Relaxed structures from a DFT study of Al(N(CH3)2)3 adsorbed on Al-terminated RuAl(100)

They can include metastable forms and reference structures, such as a clean host or a free molecule. Learned potentials proposed many of the starting structures, and made any amorphous part.

A slab (Al73C6H18N3Ru54), relaxed in rev-vdW-DF2 with the first 72 atoms held:
154
Lattice="12.6974 0 0 0 12.6974 0 0 0 27.5" pbc="T T F"
Al 0 0 6
Al 4.233 0 6
Al 8.465 0 6
Al 2.116 2.116 6
Al 6.349 2.116 6
Al 10.581 2.116 6
Al 0 4.233 6
Al 4.233 4.233 6
Al 8.465 4.233 6
Al 2.116 6.349 6
Al 6.349 6.349 6
Al 10.581 6.349 6
Al 0 8.465 6
Al 4.233 8.465 6
Al 8.465 8.465 6
Al 2.116 10.581 6
Al 6.349 10.581 6
Al 10.581 10.581 6
Ru 2.116 0 7.496
Ru 6.349 0 7.496
Ru 10.581 0 7.496
Ru 0 2.116 7.496
Ru 4.233 2.116 7.496
Ru 8.465 2.116 7.496
Ru 2.116 4.233 7.496
Ru 6.349 4.233 7.496
Ru 10.581 4.233 7.496
Ru 0 6.349 7.496
Ru 4.233 6.349 7.496
Ru 8.465 6.349 7.496
Ru 2.116 8.465 7.496
Ru 6.349 8.465 7.496
Ru 10.581 8.465 7.496
Ru 0 10.581 7.496
Ru 4.233 10.581 7.496
Ru 8.465 10.581 7.496
Al 0 0 8.993
Al 4.233 0 8.993
Al 8.465 0 8.993
Al 2.116 2.116 8.993
Al 6.349 2.116 8.993
Al 10.581 2.116 8.993
Al 0 4.233 8.993
Al 4.233 4.233 8.993
Al 8.465 4.233 8.993
Al 2.116 6.349 8.993
Al 6.349 6.349 8.993
Al 10.581 6.349 8.993
Al 0 8.465 8.993
Al 4.233 8.465 8.993
Al 8.465 8.465 8.993
Al 2.116 10.581 8.993
Al 6.349 10.581 8.993
Al 10.581 10.581 8.993
Ru 2.116 0 10.489
Ru 6.349 0 10.489
Ru 10.581 0 10.489
Ru 0 2.116 10.489
Ru 4.233 2.116 10.489
Ru 8.465 2.116 10.489
Ru 2.116 4.233 10.489
Ru 6.349 4.233 10.489
Ru 10.581 4.233 10.489
Ru 0 6.349 10.489
Ru 4.233 6.349 10.489
Ru 8.465 6.349 10.489
Ru 2.116 8.465 10.489
Ru 6.349 8.465 10.489
Ru 10.581 8.465 10.489
Ru 0 10.581 10.489
Ru 4.233 10.581 10.489
Ru 8.465 10.581 10.489
Al 8.458 -0.001 11.947
Al 10.584 2.115 11.94
Al 0.004 4.233 11.945
Al 8.459 4.234 11.944
Al 2.116 6.342 11.948
Al 6.349 6.344 11.946
Al 10.578 6.351 11.947
Al -0.001 8.465 11.946
Al 4.232 8.467 11.943
Al 8.467 8.462 11.948
Al 6.349 10.583 11.946
Al 10.581 10.58 11.946
Al 0.02 0.001 11.956
Al 4.224 0.034 12.008
Al 2.15 2.108 12.007
Al 6.318 2.113 11.98
Al 4.229 4.201 11.983
Al 2.117 10.601 11.957
Ru 10.577 -0.001 13.522
Ru 8.482 2.116 13.507
Ru 12.688 2.12 13.505
Ru 2.119 4.214 13.52
Ru 6.338 4.226 13.506
Ru 10.572 4.235 13.51
Ru 8.463 6.348 13.518
Ru 4.232 6.364 13.511
Ru 12.693 6.355 13.507
Ru 2.115 8.461 13.522
Ru 6.351 8.454 13.514
Ru 10.58 8.464 13.531
Ru 4.236 10.575 13.508
Ru 8.47 10.577 13.507
Ru 12.692 10.575 13.502
Ru 6.33 12.696 13.517
Ru 2.15 0.032 13.593
Ru 4.208 2.094 14.04
Al 12.683 4.249 14.74
Al 2.104 10.584 14.742
Al 6.365 10.565 14.745
Al 0.002 12.685 14.738
Al 6.465 2.11 14.801
Al 10.595 2.12 14.766
Al 8.458 4.239 14.758
Al 4.231 4.351 14.825
Al 2.105 6.335 14.753
Al 6.355 6.339 14.767
Al 10.581 6.345 14.767
Al 0.001 8.466 14.769
Al 4.236 8.48 14.767
Al 8.462 8.465 14.768
Al 10.582 10.583 14.769
Al 8.451 12.687 14.753
Al 1.921 2.159 14.998
Al 4.279 12.507 15.009
Al 4.022 1.935 16.675
N 2.068 2.252 17.011
H 6.422 3.856 16.988
N 4.369 12.68 17.013
H 1.164 0.338 17.225
H 6.426 0.549 17.158
H 2.532 4.328 17.183
H 2.506 11.681 17.258
H 0.801 3.929 17.382
H 6.103 11.525 17.486
C 1.836 3.586 17.596
C 5.708 12.554 17.621
C 1.156 1.326 17.703
H 0.119 1.711 17.653
H 3.93 10.737 17.745
C 3.489 11.752 17.742
N 4.877 2.857 18.017
C 6.105 3.617 18.016
H 6.942 3.073 18.512
H 5.992 4.583 18.555
H 5.67 0.073 18.704
H 1.963 3.564 18.692
H 1.421 1.203 18.769
H 3.343 12.063 18.793
H 3.552 1.959 19.406
C 4.449 2.598 19.379
H 4.208 3.536 19.925
H 5.237 2.083 19.971

A slab (Al73C6H18N3Ru54), relaxed in rev-vdW-DF2 with the first 72 atoms held:
154
Lattice="12.6974 0 0 0 12.6974 0 0 0 27.5" pbc="T T F"
Al 0 0 6
Al 4.233 0 6
Al 8.465 0 6
Al 2.116 2.116 6
Al 6.349 2.116 6
Al 10.581 2.116 6
Al 0 4.233 6
Al 4.233 4.233 6
Al 8.465 4.233 6
Al 2.116 6.349 6
Al 6.349 6.349 6
Al 10.581 6.349 6
Al 0 8.465 6
Al 4.233 8.465 6
Al 8.465 8.465 6
Al 2.116 10.581 6
Al 6.349 10.581 6
Al 10.581 10.581 6
Ru 2.116 0 7.496
Ru 6.349 0 7.496
Ru 10.581 0 7.496
Ru 0 2.116 7.496
Ru 4.233 2.116 7.496
Ru 8.465 2.116 7.496
Ru 2.116 4.233 7.496
Ru 6.349 4.233 7.496
Ru 10.581 4.233 7.496
Ru 0 6.349 7.496
Ru 4.233 6.349 7.496
Ru 8.465 6.349 7.496
Ru 2.116 8.465 7.496
Ru 6.349 8.465 7.496
Ru 10.581 8.465 7.496
Ru 0 10.581 7.496
Ru 4.233 10.581 7.496
Ru 8.465 10.581 7.496
Al 0 0 8.993
Al 4.233 0 8.993
Al 8.465 0 8.993
Al 2.116 2.116 8.993
Al 6.349 2.116 8.993
Al 10.581 2.116 8.993
Al 0 4.233 8.993
Al 4.233 4.233 8.993
Al 8.465 4.233 8.993
Al 2.116 6.349 8.993
Al 6.349 6.349 8.993
Al 10.581 6.349 8.993
Al 0 8.465 8.993
Al 4.233 8.465 8.993
Al 8.465 8.465 8.993
Al 2.116 10.581 8.993
Al 6.349 10.581 8.993
Al 10.581 10.581 8.993
Ru 2.116 0 10.489
Ru 6.349 0 10.489
Ru 10.581 0 10.489
Ru 0 2.116 10.489
Ru 4.233 2.116 10.489
Ru 8.465 2.116 10.489
Ru 2.116 4.233 10.489
Ru 6.349 4.233 10.489
Ru 10.581 4.233 10.489
Ru 0 6.349 10.489
Ru 4.233 6.349 10.489
Ru 8.465 6.349 10.489
Ru 2.116 8.465 10.489
Ru 6.349 8.465 10.489
Ru 10.581 8.465 10.489
Ru 0 10.581 10.489
Ru 4.233 10.581 10.489
Ru 8.465 10.581 10.489
Al 8.465 0.004 11.946
Al 2.116 2.108 11.926
Al 6.353 2.116 11.944
Al 10.577 2.116 11.944
Al 8.465 4.234 11.945
Al 4.241 4.254 11.947
Al 12.689 4.254 11.947
Al 6.35 10.575 11.947
Al 10.58 10.574 11.947
Al 4.237 12.689 11.939
Al 12.693 12.689 11.939
Al 2.116 6.378 12.006
Al 6.335 6.356 11.961
Al 10.595 6.356 11.961
Al 0.033 8.456 12.005
Al 4.199 8.456 12.005
Al 8.465 8.464 11.957
Al 2.116 10.547 11.963
Ru 2.116 0.018 13.491
Ru 6.353 0.004 13.507
Ru 10.577 0.004 13.508
Ru 4.236 2.105 13.507
Ru 8.465 2.118 13.53
Ru 12.693 2.105 13.507
Ru 2.116 4.192 13.466
Ru 6.36 4.23 13.505
Ru 10.569 4.23 13.504
Ru 8.465 6.352 13.523
Ru 6.339 8.47 13.548
Ru 10.591 8.469 13.548
Ru 4.238 10.564 13.502
Ru 8.465 10.586 13.509
Ru 12.692 10.564 13.502
Ru 0.013 6.384 13.585
Ru 4.22 6.385 13.585
Ru 2.116 8.405 13.969
Al 4.247 4.22 14.712
Al 12.682 4.22 14.712
Al 2.116 10.665 14.717
Al 4.238 12.682 14.743
Al 12.692 12.682 14.743
Al 2.116 2.118 14.761
Al 6.346 2.118 14.764
Al 10.584 2.118 14.764
Al 8.465 4.237 14.776
Al 6.347 6.338 14.769
Al 10.583 6.338 14.769
Al 8.465 8.474 14.767
Al 6.356 10.603 14.763
Al 10.574 10.603 14.763
Al 8.465 12.696 14.769
Al 2.116 6.088 14.922
Al 4.35 8.557 15.024
Al 12.58 8.557 15.023
Al 2.117 8.083 16.539
H 4.207 5.768 17.047
N 2.118 6.141 16.975
H 1.095 10.769 16.998
H 3.145 10.776 16.989
H 0.028 5.77 17.055
N 0.326 8.768 17.1
N 3.905 8.773 17.102
H 1.051 4.382 17.471
H 3.185 4.382 17.47
H 5.256 7.172 17.539
H 11.664 7.171 17.525
H 4.817 10.654 17.537
H 12.116 10.651 17.535
C 0.947 5.481 17.575
C 3.291 5.481 17.572
C 0.406 10.157 17.598
C 3.827 10.163 17.595
C 4.914 8.118 17.966
C 12.013 8.112 17.961
H 5.801 8.773 18.04
H 11.13 8.772 18.042
H 3.393 5.709 18.648
H 3.483 10.194 18.646
H 0.849 5.708 18.653
H 0.745 10.182 18.651
H 4.535 7.938 18.988
H 12.391 7.921 18.981
